Relaxed crystal structures

Fe4Pt5 (I4/mmm), relaxed in r2SCAN:
{"group": "I4/mmm", "cell": {"a": 8.023, "c": 3.973}, "sites": [["Fe", "8i", 0.3349, 0, 0], ["Pt", "2a", 0, 0, 0], ["Pt", "8h", 0.3295, 0.3295, 0]]}

Fe2NiPt4Cu (P4mm), relaxed in r2SCAN:
{"group": "P4mm", "cell": {"a": 2.732, "c": 14.584}, "sites": [["Fe", "1a", 0, 0, 0], ["Fe", "1a", 0, 0, 0.2555], ["Ni", "1a", 0, 0, 0.5064], ["Pt", "1b", 0.5, 0.5, 0.1281], ["Pt", "1b", 0.5, 0.5, 0.3826], ["Pt", "1b", 0.5, 0.5, 0.6256], ["Pt", "1b", 0.5, 0.5, 0.8756], ["Cu", "1a", 0, 0, 0.7496]]}
